Relaxed structures from a DFT study of S at the Σ3 (112)[1-10] symmetric tilt grain boundary in fcc Cu

They can include metastable forms and reference structures, such as a clean host or a free molecule. Learned potentials proposed many of the starting structures, and made any amorphous part.

A periodic cell (Cu231S), relaxed in r2SCAN with the first 20 atoms held:
232
Lattice="5.0567 6.1932 0 -5.0567 6.1932 0 0 0 42.5377" pbc="T T T"
Cu 0 0.061 0.922
Cu -1.264 4.151 0.874
Cu 1.264 4.15 0.874
Cu -2.528 6.254 0.922
Cu 0 6.254 0.922
Cu 2.528 6.254 0.922
Cu -1.264 10.344 0.874
Cu 1.264 10.344 0.874
Cu -2.529 3.63 40.982
Cu 0 3.63 40.982
Cu 2.529 3.63 40.982
Cu 0 9.823 40.982
Cu -3.793 5.758 41.424
Cu -1.264 5.758 41.424
Cu 1.264 5.758 41.424
Cu 3.793 5.758 41.424
Cu -1.264 1.926 42.401
Cu 1.264 1.926 42.401
Cu -1.264 8.119 42.401
Cu 1.264 8.119 42.401
Cu 0.001 2.322 2.022
Cu -2.527 8.515 2.022
Cu 0.001 8.516 2.022
Cu 2.53 8.516 2.022
Cu -3.791 6.565 2.951
Cu -1.263 6.566 2.953
Cu 1.265 6.566 2.952
Cu 3.794 6.566 2.952
Cu -2.526 4.48 3.241
Cu 0.002 4.48 3.241
Cu 2.531 4.48 3.242
Cu 0.002 10.674 3.242
Cu -1.262 2.509 4.207
Cu 1.266 2.509 4.206
Cu -1.262 8.703 4.206
Cu 1.266 8.703 4.206
Cu 0.001 0.452 5.022
Cu -2.528 6.646 5.022
Cu 0.001 6.645 5.022
Cu 2.529 6.645 5.022
Cu -1.265 4.58 5.554
Cu 1.263 4.58 5.554
Cu -1.264 10.773 5.555
Cu 1.264 10.774 5.554
Cu 0 2.54 6.39
Cu -2.529 8.733 6.39
Cu 0 8.733 6.389
Cu 2.527 8.733 6.39
Cu -3.794 6.659 7.148
Cu -1.266 6.659 7.147
Cu 1.262 6.659 7.148
Cu 3.791 6.659 7.147
Cu -2.531 4.596 7.795
Cu -0.005 4.597 7.795
Cu 2.524 4.597 7.794
Cu -0.003 10.79 7.794
Cu -1.268 2.54 8.571
Cu 1.261 2.539 8.572
Cu -1.268 8.733 8.572
Cu 1.26 8.732 8.573
Cu -0.006 0.47 9.308
Cu -2.533 6.663 9.308
Cu -0.004 6.662 9.308
Cu 2.524 6.663 9.308
Cu -1.271 4.6 10.005
Cu 1.258 4.599 10.002
Cu -1.27 10.794 10.001
Cu 1.258 10.794 10.001
Cu -0.007 2.538 10.754
Cu -2.534 8.732 10.757
Cu -0.007 8.731 10.756
Cu 2.522 8.732 10.754
Cu -3.8 6.664 11.481
Cu -1.271 6.665 11.482
Cu 1.258 6.665 11.481
Cu 3.785 6.665 11.486
Cu -2.537 4.6 12.197
Cu -0.009 4.6 12.197
Cu 2.519 4.601 12.195
Cu -0.008 10.793 12.195
Cu -1.273 2.536 12.945
Cu 1.252 2.536 12.94
Cu -1.273 8.73 12.944
Cu 1.258 8.729 12.941
Cu -0.007 0.472 13.666
Cu -2.538 6.664 13.66
Cu -0.01 6.664 13.66
Cu 2.516 6.665 13.666
Cu -1.275 4.6 14.388
Cu 1.25 4.598 14.385
Cu -1.275 10.798 14.38
Cu 1.256 10.791 14.385
Cu -0.013 2.54 15.14
Cu -2.542 8.731 15.127
Cu -0.009 8.731 15.127
Cu 2.518 8.734 15.141
Cu -3.802 6.666 15.836
Cu -1.277 6.669 15.838
Cu 1.25 6.666 15.837
Cu 3.78 6.68 15.84
Cu -2.541 4.596 16.582
Cu -0.015 4.596 16.583
Cu 2.518 4.603 16.558
Cu -0.016 10.797 16.558
Cu 1.259 2.523 17.331
Cu -1.278 8.743 17.312
Cu 1.242 8.716 17.332
Cu -1.278 2.557 17.35
Cu -0.024 0.466 18
Cu -2.563 6.645 17.989
Cu 0.007 6.646 17.99
Cu 2.524 6.658 18.001
Cu 1.286 4.553 18.747
Cu 1.214 10.746 18.748
Cu -1.278 4.601 18.825
Cu -1.278 10.771 18.762
Cu -0.01 2.532 19.556
Cu -2.548 8.717 19.593
Cu -0.008 8.717 19.594
Cu 2.51 8.724 19.557
Cu -3.862 6.634 20.13
Cu 1.305 6.634 20.131
S -1.279 6.732 20.094
Cu 3.779 6.653 20.151
Cu 1.252 4.005 21.146
Cu 1.246 10.198 21.146
Cu -1.279 3.859 21.208
Cu -1.28 10.209 21.162
Cu -2.522 5.926 22.026
Cu -0.036 5.926 22.026
Cu 2.506 5.929 22.075
Cu -0.008 12.123 22.075
Cu 1.243 1.842 22.415
Cu 1.256 8.035 22.416
Cu -1.279 1.791 22.499
Cu -1.279 8.055 22.504
Cu -2.544 3.825 23.351
Cu -0.013 3.825 23.351
Cu 2.51 3.824 23.35
Cu -0.011 10.017 23.35
Cu -3.79 5.894 24.132
Cu -1.278 5.899 24.138
Cu 1.234 5.894 24.132
Cu 3.778 5.883 24.156
Cu -0.01 1.758 24.733
Cu -2.547 7.954 24.725
Cu -0.007 7.954 24.726
Cu 2.513 7.951 24.733
Cu -1.277 3.803 25.534
Cu 1.252 3.803 25.533
Cu -1.277 9.993 25.542
Cu 1.25 9.997 25.533
Cu -2.538 5.867 26.279
Cu -0.014 5.867 26.28
Cu 2.51 5.866 26.276
Cu -0.006 12.06 26.276
Cu 1.255 1.731 26.948
Cu -1.275 7.925 26.947
Cu 1.251 7.925 26.948
Cu -1.275 1.729 26.952
Cu -2.54 3.784 27.711
Cu -0.01 3.783 27.712
Cu 2.516 3.784 27.717
Cu -0.01 9.978 27.717
Cu -3.802 5.845 28.445
Cu -1.274 5.846 28.445
Cu 1.253 5.846 28.446
Cu 3.782 5.845 28.44
Cu -0.008 1.709 29.148
Cu -2.537 7.903 29.148
Cu -0.01 7.904 29.149
Cu 2.518 7.903 29.148
Cu -1.273 3.766 29.891
Cu 1.254 3.765 29.895
Cu -1.273 9.959 29.894
Cu 1.257 9.959 29.895
Cu -2.536 5.825 30.621
Cu -0.009 5.825 30.622
Cu 2.522 5.824 30.62
Cu -0.009 12.018 30.619
Cu -1.272 1.69 31.335
Cu 1.257 1.689 31.337
Cu -1.272 7.883 31.336
Cu 1.256 7.883 31.336
Cu -2.534 3.747 32.077
Cu -0.008 3.747 32.078
Cu 2.521 3.746 32.077
Cu -0.007 9.94 32.077
Cu -3.799 5.803 32.801
Cu -1.27 5.804 32.802
Cu 1.259 5.804 32.801
Cu 3.786 5.804 32.802
Cu -0.005 1.67 33.517
Cu -2.533 7.864 33.517
Cu -0.005 7.864 33.518
Cu 2.523 7.864 33.517
Cu -1.269 3.728 34.268
Cu 1.26 3.728 34.266
Cu -1.269 9.92 34.266
Cu 1.26 9.92 34.266
Cu -2.533 5.784 34.98
Cu -0.003 5.785 34.98
Cu 2.524 5.785 34.981
Cu -0.004 11.977 34.981
Cu -1.267 1.653 35.692
Cu 1.261 1.652 35.693
Cu -1.267 7.845 35.694
Cu 1.261 7.846 35.693
Cu -2.531 3.708 36.467
Cu -0.002 3.708 36.467
Cu 2.525 3.708 36.466
Cu -0.002 9.901 36.467
Cu -3.794 5.761 37.154
Cu -1.266 5.761 37.153
Cu 1.262 5.762 37.154
Cu 3.791 5.761 37.154
Cu -0.001 1.634 37.86
Cu -2.53 7.828 37.861
Cu -0.001 7.827 37.861
Cu 2.527 7.827 37.86
Cu -1.265 3.686 38.688
Cu 1.264 3.687 38.689
Cu -1.265 9.88 38.687
Cu 1.263 9.88 38.689
Cu -2.528 5.735 39.31
Cu 0 5.735 39.31
Cu 2.528 5.735 39.31
Cu 0 11.928 39.31
Cu -1.263 1.614 40.015
Cu 1.264 1.615 40.016
Cu -1.263 7.807 40.016
Cu 1.265 7.807 40.015

A periodic cell (Cu231S), relaxed in r2SCAN with the first 20 atoms held:
232
Lattice="5.0567 6.1932 0 -5.0567 6.1932 0 0 0 42.5377" pbc="T T T"
Cu 0 0.061 0.922
Cu -1.264 4.151 0.874
Cu 1.264 4.15 0.874
Cu -2.528 6.254 0.922
Cu 0 6.254 0.922
Cu 2.528 6.254 0.922
Cu -1.264 10.344 0.874
Cu 1.264 10.344 0.874
Cu -2.529 3.63 40.982
Cu 0 3.63 40.982
Cu 2.529 3.63 40.982
Cu 0 9.823 40.982
Cu -3.793 5.758 41.424
Cu -1.264 5.758 41.424
Cu 1.264 5.758 41.424
Cu 3.793 5.758 41.424
Cu -1.264 1.926 42.401
Cu 1.264 1.926 42.401
Cu -1.264 8.119 42.401
Cu 1.264 8.119 42.401
Cu 0.001 2.338 2.018
Cu -2.527 8.531 2.017
Cu 0.001 8.531 2.017
Cu 2.53 8.531 2.017
Cu -3.791 6.607 2.959
Cu -1.263 6.607 2.959
Cu 1.266 6.607 2.959
Cu 3.794 6.607 2.96
Cu -2.525 4.524 3.203
Cu 0.003 4.524 3.204
Cu 2.531 4.524 3.201
Cu 0.003 10.717 3.201
Cu -1.262 2.585 4.192
Cu 1.267 2.585 4.192
Cu -1.262 8.779 4.193
Cu 1.266 8.779 4.192
Cu 0.002 0.558 5.024
Cu 0.002 6.749 5.024
Cu -2.527 6.75 5.024
Cu 2.53 6.75 5.024
Cu -3.792 4.687 5.517
Cu -1.263 4.687 5.519
Cu 1.266 4.686 5.517
Cu 3.794 4.687 5.516
Cu 0.001 2.667 6.372
Cu -2.528 8.86 6.373
Cu 0.001 8.86 6.373
Cu 2.53 8.86 6.373
Cu -3.792 6.796 7.138
Cu -1.264 6.797 7.137
Cu 1.264 6.796 7.138
Cu 3.792 6.796 7.138
Cu -2.53 4.741 7.768
Cu -0.001 4.741 7.767
Cu 2.527 4.74 7.766
Cu -0.002 10.933 7.766
Cu -1.266 2.696 8.551
Cu 1.262 2.696 8.552
Cu -1.266 8.889 8.551
Cu 1.263 8.888 8.552
Cu -0.003 0.632 9.289
Cu -2.53 6.825 9.289
Cu -0.004 6.825 9.289
Cu 2.525 6.825 9.289
Cu -3.797 4.771 9.982
Cu -1.268 4.771 9.983
Cu 1.261 4.771 9.981
Cu 3.789 4.771 9.982
Cu -0.005 2.719 10.729
Cu -2.533 8.913 10.728
Cu -0.004 8.912 10.728
Cu 2.525 8.912 10.729
Cu -3.797 6.851 11.456
Cu -1.269 6.851 11.46
Cu 1.258 6.851 11.456
Cu 3.788 6.851 11.457
Cu -2.536 4.797 12.185
Cu -0.005 4.796 12.185
Cu 2.523 4.797 12.185
Cu -0.007 10.991 12.185
Cu -1.271 2.743 12.907
Cu 1.259 2.743 12.901
Cu -1.271 8.936 12.901
Cu 1.256 8.936 12.901
Cu -0.007 0.682 13.629
Cu -2.537 6.874 13.634
Cu -0.007 6.874 13.634
Cu 2.52 6.875 13.629
Cu -3.803 4.825 14.391
Cu -1.273 4.822 14.387
Cu 1.258 4.824 14.39
Cu 3.785 4.824 14.392
Cu -0.003 2.768 15.069
Cu -2.535 8.961 15.066
Cu -0.011 8.961 15.067
Cu 2.514 8.961 15.07
Cu -3.804 6.899 15.812
Cu -1.274 6.899 15.811
Cu 1.256 6.899 15.812
Cu 3.783 6.894 15.803
Cu -2.541 4.855 16.606
Cu -0.008 4.855 16.605
Cu 2.514 4.858 16.615
Cu -0.005 11.05 16.615
Cu -1.275 2.788 17.19
Cu 1.269 2.799 17.214
Cu -1.275 8.997 17.209
Cu 1.237 8.992 17.215
Cu -0.008 0.729 17.996
Cu -2.542 6.925 17.994
Cu -0.011 6.925 17.994
Cu 2.513 6.923 17.996
Cu -1.276 4.89 18.837
Cu 3.78 4.959 18.839
Cu -3.797 4.94 18.92
Cu 1.244 4.94 18.918
Cu -0.006 2.837 19.274
Cu -2.52 9.025 19.322
Cu -0.034 9.025 19.323
Cu 2.509 9.029 19.274
Cu -1.277 6.957 20.136
Cu -3.807 7.104 20.199
Cu 1.253 7.105 20.199
Cu 3.78 7.118 20.185
Cu -1.277 3.585 21.192
Cu 1.196 3.564 21.212
Cu 1.307 9.756 21.213
S -1.281 9.853 21.248
Cu 2.51 5.643 21.764
Cu -2.547 5.651 21.8
Cu -0.009 5.652 21.8
Cu -0.008 11.834 21.764
Cu -1.279 7.726 22.517
Cu 1.213 1.484 22.596
Cu 1.285 7.678 22.597
Cu 3.777 7.704 22.582
Cu -2.533 3.593 23.347
Cu -0.024 3.594 23.346
Cu 2.492 3.579 23.358
Cu 0.007 9.773 23.358
Cu -3.816 5.653 24.021
Cu -1.279 5.687 24.002
Cu 1.259 5.653 24.021
Cu 3.778 5.68 24.039
Cu -0.017 1.544 24.788
Cu -2.541 7.729 24.763
Cu -0.015 7.729 24.764
Cu 2.517 7.737 24.788
Cu -1.277 3.622 25.51
Cu 1.254 3.608 25.513
Cu -1.277 9.805 25.512
Cu 1.249 9.801 25.514
Cu -2.54 5.679 26.21
Cu -0.013 5.679 26.211
Cu 2.514 5.677 26.224
Cu -0.01 11.87 26.224
Cu 1.256 1.546 26.961
Cu -1.275 7.742 26.958
Cu 1.25 7.739 26.961
Cu 3.781 7.746 26.966
Cu -2.542 3.616 27.687
Cu -0.008 3.616 27.686
Cu 2.518 3.615 27.693
Cu -0.011 9.809 27.693
Cu -3.8 5.682 28.412
Cu -1.274 5.682 28.408
Cu 1.251 5.681 28.412
Cu 3.782 5.684 28.409
Cu -0.009 1.557 29.147
Cu -2.538 7.749 29.145
Cu -0.009 7.75 29.145
Cu 2.518 7.75 29.147
Cu -1.273 3.624 29.872
Cu 1.255 3.624 29.876
Cu -1.273 9.818 29.875
Cu 1.256 9.818 29.877
Cu -2.536 5.691 30.602
Cu -0.009 5.69 30.601
Cu 2.521 5.69 30.599
Cu -0.009 11.884 30.599
Cu -1.272 1.564 31.33
Cu 1.257 1.564 31.33
Cu -1.271 7.758 31.327
Cu 1.257 7.757 31.33
Cu -2.534 3.631 32.062
Cu -0.008 3.631 32.062
Cu 2.522 3.631 32.063
Cu -0.007 9.824 32.063
Cu -3.799 5.696 32.787
Cu -1.27 5.697 32.789
Cu 1.259 5.696 32.787
Cu 3.786 5.696 32.787
Cu -0.005 1.571 33.51
Cu -2.533 7.765 33.51
Cu -0.006 7.765 33.51
Cu 2.523 7.765 33.51
Cu -1.269 3.639 34.257
Cu 1.259 3.638 34.255
Cu -1.269 9.832 34.256
Cu 1.259 9.832 34.255
Cu -2.533 5.704 34.971
Cu -0.003 5.704 34.971
Cu 2.525 5.704 34.971
Cu -0.004 11.897 34.971
Cu -1.268 1.58 35.688
Cu 1.261 1.58 35.688
Cu -1.267 7.774 35.689
Cu 1.261 7.774 35.688
Cu -2.531 3.647 36.459
Cu -0.003 3.647 36.458
Cu 2.525 3.647 36.458
Cu -0.002 9.84 36.459
Cu -3.795 5.708 37.148
Cu -1.266 5.708 37.147
Cu 1.262 5.708 37.148
Cu 3.791 5.708 37.148
Cu -0.001 1.589 37.858
Cu -2.53 7.783 37.859
Cu -0.001 7.783 37.859
Cu 2.527 7.783 37.858
Cu -1.265 3.655 38.682
Cu 1.263 3.655 38.683
Cu -1.265 9.848 38.682
Cu 1.264 9.848 38.682
Cu -2.528 5.709 39.309
Cu 0 5.709 39.309
Cu 2.528 5.708 39.309
Cu 0 11.902 39.309
Cu -1.263 1.599 40.015
Cu 1.265 1.599 40.016
Cu -1.263 7.792 40.016
Cu 1.266 7.793 40.016

A periodic cell (Cu231S), relaxed in r2SCAN with the first 20 atoms held:
232
Lattice="5.0567 6.1932 0 -5.0567 6.1932 0 0 0 42.5377" pbc="T T T"
Cu 0 0.061 0.922
Cu -1.264 4.151 0.874
Cu 1.264 4.15 0.874
Cu -2.528 6.254 0.922
Cu 0 6.254 0.922
Cu 2.528 6.254 0.922
Cu -1.264 10.344 0.874
Cu 1.264 10.344 0.874
Cu -2.529 3.63 40.982
Cu 0 3.63 40.982
Cu 2.529 3.63 40.982
Cu 0 9.823 40.982
Cu -3.793 5.758 41.424
Cu -1.264 5.758 41.424
Cu 1.264 5.758 41.424
Cu 3.793 5.758 41.424
Cu -1.264 1.926 42.401
Cu 1.264 1.926 42.401
Cu -1.264 8.119 42.401
Cu 1.264 8.119 42.401
Cu 0.001 2.322 2.024
Cu -2.527 8.515 2.024
Cu 0.001 8.516 2.025
Cu 2.53 8.515 2.023
Cu -3.791 6.564 2.953
Cu -1.263 6.563 2.953
Cu 1.266 6.564 2.954
Cu 3.793 6.564 2.954
Cu -2.526 4.478 3.248
Cu 0.002 4.478 3.247
Cu 2.531 4.478 3.245
Cu 0.003 10.671 3.248
Cu -1.263 2.506 4.21
Cu 1.266 2.506 4.21
Cu -1.263 8.698 4.211
Cu 1.266 8.699 4.21
Cu 0 0.446 5.026
Cu -2.528 6.638 5.025
Cu 0 6.639 5.026
Cu 2.529 6.639 5.027
Cu -1.264 4.574 5.563
Cu 1.264 4.574 5.562
Cu -1.265 10.767 5.562
Cu 1.264 10.767 5.563
Cu -0.001 2.533 6.396
Cu -2.53 8.726 6.397
Cu -0.001 8.726 6.396
Cu 2.527 8.726 6.396
Cu -3.795 6.651 7.154
Cu -1.266 6.651 7.153
Cu 1.262 6.652 7.154
Cu 3.791 6.651 7.155
Cu -2.532 4.589 7.804
Cu -0.003 4.589 7.804
Cu 2.524 4.589 7.803
Cu -0.005 10.782 7.804
Cu -1.269 2.531 8.581
Cu 1.259 2.531 8.581
Cu -1.268 8.723 8.581
Cu 1.26 8.724 8.581
Cu -0.005 0.461 9.318
Cu -2.534 6.654 9.316
Cu -0.005 6.654 9.318
Cu 2.523 6.654 9.317
Cu -1.27 4.591 10.012
Cu 1.258 4.591 10.013
Cu -1.271 10.783 10.013
Cu 1.257 10.784 10.011
Cu -0.007 2.528 10.769
Cu -2.535 8.721 10.765
Cu -0.006 8.72 10.769
Cu 2.522 8.72 10.768
Cu -3.799 6.654 11.495
Cu -1.273 6.655 11.495
Cu 1.256 6.655 11.495
Cu 3.785 6.654 11.495
Cu -2.537 4.589 12.203
Cu -0.009 4.59 12.205
Cu 2.519 4.588 12.207
Cu -0.008 10.782 12.205
Cu -1.274 2.524 12.962
Cu 1.255 2.525 12.957
Cu -1.274 8.718 12.957
Cu 1.256 8.718 12.962
Cu -0.009 0.46 13.675
Cu -2.539 6.653 13.679
Cu -0.011 6.654 13.675
Cu 2.518 6.653 13.676
Cu -1.277 4.586 14.391
Cu 1.252 4.586 14.391
Cu -1.274 10.779 14.391
Cu 1.254 10.779 14.391
Cu -0.01 2.522 15.16
Cu -2.54 8.713 15.158
Cu -0.014 8.715 15.16
Cu 2.517 8.715 15.168
Cu -3.807 6.654 15.858
Cu -1.275 6.654 15.857
Cu 1.251 6.654 15.854
Cu 3.781 6.654 15.854
Cu -2.542 4.586 16.573
Cu -0.015 4.585 16.568
Cu 2.516 4.582 16.564
Cu -0.01 10.777 16.568
Cu -1.273 2.522 17.377
Cu 1.252 2.52 17.377
Cu -1.28 8.713 17.376
Cu 1.246 8.715 17.377
Cu -0.015 0.466 18.023
Cu -2.543 6.661 18.017
Cu -0.014 6.66 18.022
Cu 2.514 6.657 18.018
Cu -1.276 4.576 18.742
Cu 1.249 4.573 18.73
Cu -1.278 10.767 18.73
Cu 1.247 10.769 18.742
Cu 2.514 8.742 19.637
Cu -0.007 2.54 19.671
Cu -2.543 8.733 19.671
Cu -0.023 8.734 19.669
Cu -3.796 6.613 20.136
Cu -1.29 6.613 20.136
Cu 1.221 6.63 20.134
Cu 3.804 6.63 20.135
Cu -1.288 4.146 21.137
Cu 1.232 4.168 21.126
Cu 1.261 10.339 21.136
Cu -1.259 10.361 21.125
Cu -2.544 6.057 22.138
Cu -0.08 6.051 22.135
S 2.512 6.102 22.058
Cu 0.049 12.244 22.135
Cu 1.253 1.984 22.232
Cu -1.283 8.178 22.231
Cu -1.269 1.96 22.292
Cu 1.24 8.154 22.29
Cu -2.544 3.863 23.337
Cu -0.032 3.857 23.329
Cu 2.514 3.852 23.323
Cu 0.002 10.05 23.328
Cu -3.806 5.892 24.199
Cu -1.282 5.892 24.199
Cu 1.254 5.898 24.169
Cu 3.772 5.899 24.169
Cu -0.019 1.77 24.639
Cu -2.543 7.97 24.625
Cu -0.011 7.963 24.637
Cu 2.513 7.996 24.711
Cu -1.275 3.799 25.531
Cu 1.252 3.796 25.506
Cu -1.28 9.989 25.506
Cu 1.246 9.992 25.531
Cu -2.543 5.866 26.294
Cu -0.002 5.866 26.284
Cu 2.515 5.868 26.287
Cu -0.026 12.059 26.285
Cu -1.272 1.731 26.92
Cu 1.253 1.73 26.899
Cu -1.278 7.923 26.898
Cu 1.246 7.924 26.92
Cu -2.541 3.778 27.709
Cu -0.007 3.775 27.698
Cu 2.517 3.776 27.696
Cu -0.017 9.968 27.699
Cu -3.809 5.841 28.437
Cu -1.271 5.841 28.435
Cu 1.254 5.84 28.442
Cu 3.78 5.84 28.443
Cu -0.008 1.706 29.125
Cu -2.539 7.897 29.119
Cu -0.013 7.898 29.125
Cu 2.518 7.899 29.125
Cu -1.272 3.76 29.884
Cu 1.255 3.76 29.882
Cu -1.275 9.953 29.882
Cu 1.252 9.953 29.885
Cu -2.538 5.822 30.608
Cu -0.01 5.82 30.614
Cu 2.519 5.822 30.615
Cu -0.009 12.014 30.615
Cu -1.273 1.686 31.321
Cu 1.256 1.686 31.321
Cu -1.273 7.879 31.32
Cu 1.256 7.879 31.32
Cu -2.537 3.743 32.067
Cu -0.007 3.743 32.07
Cu 2.52 3.743 32.066
Cu -0.009 9.935 32.07
Cu -3.798 5.801 32.792
Cu -1.273 5.801 32.792
Cu 1.257 5.801 32.794
Cu 3.785 5.801 32.794
Cu -0.007 1.667 33.506
Cu -2.535 7.861 33.506
Cu -0.006 7.86 33.506
Cu 2.522 7.861 33.507
Cu -1.27 3.724 34.258
Cu 1.26 3.724 34.26
Cu -1.271 9.918 34.26
Cu 1.258 9.918 34.259
Cu -2.533 5.782 34.974
Cu -0.005 5.782 34.973
Cu 2.524 5.783 34.975
Cu -0.004 11.976 34.973
Cu -1.268 1.651 35.686
Cu 1.26 1.651 35.686
Cu -1.268 7.844 35.686
Cu 1.26 7.844 35.686
Cu -2.532 3.707 36.461
Cu -0.003 3.707 36.46
Cu 2.525 3.707 36.464
Cu -0.004 9.901 36.461
Cu -3.795 5.76 37.149
Cu -1.267 5.76 37.148
Cu 1.261 5.761 37.149
Cu 3.79 5.761 37.149
Cu -0.002 1.634 37.856
Cu -2.53 7.827 37.855
Cu -0.002 7.827 37.856
Cu 2.527 7.827 37.856
Cu -1.265 3.685 38.684
Cu 1.263 3.686 38.686
Cu -1.264 9.879 38.686
Cu 1.263 9.879 38.685
Cu -2.529 5.734 39.308
Cu -0.001 5.734 39.308
Cu 2.528 5.734 39.307
Cu 0 11.928 39.308
Cu -1.264 1.614 40.014
Cu 1.264 1.614 40.013
Cu -1.264 7.807 40.013
Cu 1.264 7.807 40.014
